Relaxed crystal structures

ZnIBr (Pna21), relaxed in HSEsol:
{"group": "Pna2_1", "cell": {"a": 7.282, "b": 8.569, "c": 6.582}, "sites": [["Zn", "4a", 0.0658, 0.1227, 0], ["I", "4a", 0.0972, 0.6282, 0.37], ["Br", "4a", 0.0651, 0.1157, 0.3682]]}

In2IBr (Amm2), relaxed in HSEsol:
{"group": "Amm2", "cell": {"a": 4.656, "b": 4.667, "c": 12.33}, "sites": [["In", "2a", 0, 0, 0.398], ["I", "2a", 0, 0, 0.1401], ["In", "2b", 0.5, 0, 0.6075], ["Br", "2b", 0.5, 0, 0.8473]]}

PdIBr (Pmn21), relaxed in HSEsol:
{"group": "Pmn2_1", "cell": {"a": 3.661, "b": 8.083, "c": 6.679}, "sites": [["Pd", "2a", 0, 0.2396, 0], ["I", "2a", 0.5, 0.3701, 0.2146], ["Br", "2a", 0.5, 0.1213, 0.801]]}

ZrIBr (P21/m), relaxed in HSEsol:
{"group": "P2_1/m", "cell": {"a": 6.525, "b": 3.579, "c": 7.93, "beta": 99.22}, "sites": [["Zr", "2e", 0.1964, 0.25, 0.0052], ["I", "2e", 0.1357, 0.75, 0.2793], ["Br", "2e", 0.6136, 0.25, 0.1883]]}

Bi2IBr (C2/m), relaxed in HSEsol:
{"group": "C2/m", "cell": {"a": 13.79, "b": 4.278, "c": 10.785, "beta": 111.96}, "sites": [["Bi", "4i", 0.3218, 0, 0.9886], ["Bi", "4i", 0.4534, 0, 0.2842], ["I", "4i", 0.3355, 0.5, 0.3787], ["Br", "4i", 0.5616, 0.5, 0.2063]]}

La2IBr2 (C2/m), relaxed in HSEsol:
{"group": "C2/m", "cell": {"a": 16.729, "b": 4.262, "c": 11.087, "beta": 117.24}, "sites": [["La", "4i", 0.0897, 0, 0.9491], ["La", "4i", 0.1399, 0.5, 0.2948], ["Br", "4i", 0.2285, 0.5, 0.1153], ["I", "4i", 0.9483, 0.5, 0.2885], ["Br", "4i", 0.1602, 0, 0.5092]]}

Sc2IBr2 (C2/m), relaxed in HSEsol:
{"group": "C2/m", "cell": {"a": 17.733, "b": 3.669, "c": 10.164, "beta": 110.04}, "sites": [["Sc", "4i", 0.0743, 0, 0.9654], ["Sc", "4i", 0.0771, 0.5, 0.2381], ["Br", "4i", 0.1874, 0.5, 0.1186], ["I", "4i", 0.9212, 0.5, 0.2592], ["Br", "4i", 0.1416, 0, 0.4303]]}

Sc2Cl3 (C2/m), no spin, relaxed in HSEsol:
{"group": "C2/m", "cell": {"a": 15.88, "b": 3.482, "c": 9.913, "beta": 122.81}, "sites": [["Sc", "4i", 0.0742, 0, 0.9575], ["Sc", "4i", 0.134, 0.5, 0.2863], ["Cl", "4i", 0.2118, 0.5, 0.119], ["Cl", "4i", 0.9641, 0.5, 0.2568], ["Cl", "4i", 0.1657, 0, 0.5031]]}

HfIBr (P21/m), relaxed in HSEsol:
{"group": "P2_1/m", "cell": {"a": 6.452, "b": 3.53, "c": 7.975, "beta": 99.5}, "sites": [["Hf", "2e", 0.1932, 0.25, 0.006], ["I", "2e", 0.1383, 0.75, 0.282], ["Br", "2e", 0.613, 0.25, 0.1858]]}

ZrIBr (P21/m), no spin, relaxed in HSEsol:
{"group": "P2_1/m", "cell": {"a": 6.639, "b": 3.574, "c": 7.45, "beta": 91.36}, "sites": [["Zr", "2e", 0.1871, 0.25, 0.0064], ["Br", "2e", 0.087, 0.75, 0.268], ["I", "2e", 0.5829, 0.25, 0.2249]]}

ZrI2Br (Amm2), relaxed in HSEsol:
{"group": "Amm2", "cell": {"a": 6.491, "b": 13.05, "c": 7.158}, "sites": [["Zr", "4c", 0.2319, 0, 0], ["Br", "2a", 0, 0, 0.3034], ["I", "4d", 0, 0.1596, 0.8284], ["Br", "2b", 0.5, 0, 0.711], ["I", "4e", 0.5, 0.153, 0.1724]]}

Zr2I3Br3 (P-62m), no spin, relaxed in HSEsol:
{"group": "P-62m", "cell": {"a": 7.387, "c": 6.42}, "sites": [["Zr", "2e", 0, 0, 0.2367], ["I", "3f", 0.326, 0, 0], ["Br", "3g", 0.7138, 0, 0.5]]}

Zr4I5Br3 (Pm), relaxed in HSEsol:
{"group": "Pm", "cell": {"a": 6.639, "b": 3.609, "c": 15.17, "beta": 92.53}, "sites": [["Zr", "1a", 0.028, 0, 0.003], ["Zr", "1b", 0.4076, 0.5, 0.9962], ["I", "1b", 0.1556, 0.5, 0.145], ["I", "1a", 0.6535, 0, 0.1089], ["I", "1a", 0.2803, 0, 0.8546], ["I", "1b", 0.7823, 0.5, 0.8901], ["Zr", "1b", 0.9618, 0.5, 0.5095], ["Zr", "1a", 0.5791, 0, 0.505], ["Br", "1a", 0.8692, 0, 0.6369], ["Br", "1b", 0.3609, 0.5, 0.6043], ["I", "1b", 0.6725, 0.5, 0.3636], ["Br", "1a", 0.1819, 0, 0.4135]]}

Zr4I5Br3 (Pm), relaxed in HSEsol:
{"group": "Pm", "cell": {"a": 6.681, "b": 3.606, "c": 14.998, "beta": 90.56}, "sites": [["Zr", "1a", 0.031, 0, 0.003], ["Zr", "1b", 0.4023, 0.5, 0.9968], ["Br", "1b", 0.1388, 0.5, 0.1327], ["I", "1a", 0.6408, 0, 0.1103], ["Br", "1a", 0.295, 0, 0.8671], ["I", "1b", 0.7922, 0.5, 0.8896], ["Zr", "1b", 1.0689, 0.5, 0.5114], ["Zr", "1a", 0.6932, 0, 0.505], ["Br", "1a", 0.9643, 0, 0.6406], ["I", "1b", 0.4613, 0.5, 0.6205], ["I", "1b", 0.8001, 0.5, 0.3616], ["I", "1a", 0.3031, 0, 0.3996]]}

Zr4I5Br3 (Pm), no spin, relaxed in HSEsol:
{"group": "Pm", "cell": {"a": 6.652, "b": 3.607, "c": 15.31, "beta": 89.8}, "sites": [["Zr", "1a", 0.031, 0, 0.003], ["Zr", "1b", 0.4033, 0.5, 0.9969], ["Br", "1b", 0.1351, 0.5, 0.1301], ["I", "1a", 0.6381, 0, 0.1085], ["Br", "1a", 0.2998, 0, 0.8698], ["I", "1b", 0.796, 0.5, 0.8916], ["Zr", "1b", 1.059, 0.5, 0.4999], ["Zr", "1a", 0.6753, 0, 0.4944], ["I", "1a", 0.9478, 0, 0.6404], ["Br", "1b", 0.4448, 0.5, 0.5908], ["I", "1b", 0.7901, 0.5, 0.3551], ["I", "1a", 0.2923, 0, 0.3875]]}

Zr4I5Br3 (Cm), relaxed in HSEsol:
{"group": "Cm", "cell": {"a": 12.628, "b": 7.317, "c": 7.819, "beta": 104.56}, "sites": [["Zr", "2a", 0, 0, 0], ["Zr", "2a", 0.4984, 0, 0.0004], ["Zr", "4b", 0.2504, 0.2475, -0.0004], ["Br", "2a", 0.2014, 0, 0.2267], ["I", "2a", 0.7064, 0, 0.2568], ["I", "4b", 0.4574, 0.2501, 0.2606], ["I", "2a", 0.1257, 0, 0.7365], ["I", "2a", 0.6266, 0, 0.741], ["Br", "4b", 0.3808, 0.2509, 0.7714]]}

Zr4I5Br3 (Cm), relaxed in HSEsol:
{"group": "Cm", "cell": {"a": 15.939, "b": 3.61, "c": 13.174, "beta": 106.38}, "sites": [["Zr", "2a", 0.003, 0, 0.99], ["Zr", "2a", 0.5017, 0, 0.7961], ["Zr", "2a", 0.0076, 0, 0.4961], ["Zr", "2a", 0.4978, 0, 0.2996], ["I", "2a", 0.6445, 0, 0.9863], ["I", "2a", 0.8606, 0, 0.7994], ["I", "2a", 0.6467, 0, 0.4842], ["I", "2a", 0.8591, 0, 0.3142], ["I", "2a", 0.3901, 0, 0.0685], ["Br", "2a", 0.1014, 0, 0.7183], ["Br", "2a", 0.4101, 0, 0.5759], ["Br", "2a", 0.0932, 0, 0.2152]]}
